Relaxed structures: Fm-3m Pt(111) on Im-3m V(110)

9 cells of Pt(111) on 10 of V(110), with [1-21] along [1-13]; the film is strained by +3.0% and +0.9% in the plane and −2.4% along its normal. The learned potential PET-MAD placed the film on the substrate, for up to three pairs of terminations. DFT then relaxed up to 6 Å on each side of the interface, with the rest of the substrate held and the rest of the film rigid, and the same atoms of each slab alone.

The interface (Pt54V60), relaxed in r2SCAN+rVV10:
114
Lattice="0.8599 4.8645 0 -12.8989 0 0 0 0 38.4" pbc="T T F"
V -12.036 1.204 7.41
V -9.457 1.204 7.41
V -6.877 1.204 7.41
V -4.297 1.204 7.41
V -1.717 1.204 7.41
V -10.317 3.636 7.41
V -7.737 3.636 7.41
V -5.157 3.636 7.41
V -2.577 3.636 7.41
V 0.002 3.636 7.41
V -11.178 2.423 9.376
V -8.599 2.423 9.376
V -6.019 2.423 9.376
V -3.439 2.423 9.376
V -0.859 2.423 9.376
V -12.038 4.855 9.376
V -9.459 4.855 9.376
V -6.879 4.855 9.376
V -4.299 4.855 9.376
V -1.719 4.855 9.376
V -12.04 1.214 11.51
V -9.46 1.214 11.51
V -6.88 1.214 11.51
V -4.3 1.214 11.51
V -1.721 1.214 11.51
V -10.32 3.647 11.51
V -7.74 3.647 11.51
V -5.16 3.647 11.51
V -2.58 3.647 11.51
V -0.001 3.647 11.51
V -7.754 0.01 13.62
V -5.168 0.023 13.603
V -2.568 0.001 13.589
V -11.161 2.412 13.627
V -8.603 2.432 13.619
V -3.437 2.447 13.591
V -0.842 2.419 13.599
V -6.035 2.452 13.616
V -12.017 4.842 13.615
V -9.449 4.854 13.63
V -1.705 1.206 15.645
V -2.565 3.668 15.639
V -12.036 1.157 15.704
V -9.462 1.183 15.727
V -6.867 1.273 15.701
V -4.283 1.262 15.655
V -10.323 3.588 15.726
V 0.011 3.614 15.672
V -7.733 3.67 15.719
V -5.144 3.71 15.676
V -5.068 0.045 17.739
V -2.573 0.014 17.715
V -3.387 2.448 17.718
V -0.891 2.436 17.736
V -7.667 0.11 17.78
V -11.245 2.334 17.796
V -8.586 2.417 17.779
V -5.924 2.536 17.763
V -9.497 4.744 17.805
V 0.798 4.827 17.774
Pt -1.617 1.11 19.818
Pt -4.456 1.462 19.82
Pt 0.226 3.364 19.848
Pt -2.612 3.712 19.808
Pt -5.412 4.132 19.845
Pt -8.981 0.029 19.942
Pt -11.71 0.722 19.874
Pt -7.193 2.041 19.892
Pt -9.917 2.859 19.91
Pt -3.206 0.529 22.141
Pt -1.394 2.737 22.14
Pt -0.44 0.073 22.156
Pt -5.971 1.003 22.174
Pt -8.762 1.633 22.194
Pt -11.526 2.249 22.186
Pt -4.156 3.191 22.158
Pt -6.934 3.725 22.18
Pt -9.717 4.392 22.206
Pt -7.527 0.517 24.392
Pt -10.307 1.11 24.412
Pt -0.175 1.646 24.397
Pt -2.931 2.143 24.39
Pt -5.705 2.669 24.392
Pt -8.486 3.245 24.402
Pt -11.264 3.82 24.408
Pt -1.123 4.326 24.389
Pt -3.884 4.832 24.393
Pt -11.839 0.529 26.583
Pt -1.711 1.069 26.583
Pt -4.482 1.61 26.583
Pt -7.253 2.151 26.583
Pt -10.024 2.691 26.583
Pt 0.104 3.232 26.583
Pt -2.667 3.772 26.583
Pt -5.438 4.312 26.583
Pt -8.209 4.853 26.583
Pt -3.248 0.528 28.776
Pt -6.019 1.068 28.776
Pt -8.79 1.609 28.776
Pt -11.561 2.149 28.776
Pt -1.433 2.69 28.776
Pt -4.204 3.23 28.776
Pt -6.975 3.771 28.776
Pt -9.745 4.311 28.776
Pt 0.383 4.852 28.776
Pt -7.554 0.529 31.007
Pt -10.325 1.069 31.007
Pt -0.197 1.61 31.007
Pt -2.968 2.15 31.007
Pt -5.739 2.691 31.007
Pt -8.51 3.231 31.007
Pt -11.281 3.772 31.007
Pt -1.153 4.312 31.007
Pt -3.923 4.853 31.007

The strained slab of Fm-3m Pt(111) alone (Pt54), relaxed in r2SCAN+rVV10:
54
Lattice="0.8599 4.8645 0 -12.8989 0 0 0 0 25.6" pbc="T T F"
Pt -8.99 0.02 7.313
Pt -11.761 0.562 7.313
Pt -1.633 1.1 7.313
Pt -4.404 1.643 7.313
Pt -7.176 2.182 7.313
Pt -9.945 2.722 7.313
Pt 0.182 3.264 7.313
Pt -2.589 3.804 7.313
Pt -5.36 4.345 7.313
Pt -0.419 0.011 9.542
Pt -3.19 0.552 9.542
Pt -5.961 1.091 9.542
Pt -8.732 1.631 9.542
Pt -11.502 2.173 9.542
Pt -1.374 2.713 9.542
Pt -4.145 3.254 9.542
Pt -6.916 3.793 9.542
Pt -9.687 4.334 9.542
Pt -4.739 0.004 11.723
Pt -7.51 0.544 11.723
Pt -10.281 1.084 11.723
Pt -0.153 1.625 11.723
Pt -2.924 2.166 11.723
Pt -5.695 2.706 11.723
Pt -8.466 3.246 11.723
Pt -11.237 3.787 11.723
Pt -1.108 4.328 11.723
Pt -11.826 0.536 13.897
Pt -1.698 1.077 13.897
Pt -4.469 1.617 13.897
Pt -7.24 2.158 13.897
Pt -10.011 2.698 13.897
Pt 0.117 3.239 13.897
Pt -2.654 3.779 13.897
Pt -5.425 4.32 13.897
Pt -8.196 4.86 13.897
Pt -3.235 0.535 16.089
Pt -6.006 1.075 16.089
Pt -8.777 1.616 16.089
Pt -11.548 2.156 16.089
Pt -1.42 2.697 16.089
Pt -4.191 3.237 16.089
Pt -6.962 3.778 16.089
Pt -9.732 4.318 16.089
Pt 0.395 4.859 16.089
Pt -7.541 0.536 18.321
Pt -10.312 1.076 18.321
Pt -0.184 1.617 18.321
Pt -2.955 2.157 18.321
Pt -5.726 2.698 18.321
Pt -8.497 3.238 18.321
Pt -11.268 3.779 18.321
Pt -1.14 4.319 18.321
Pt -3.91 4.86 18.321
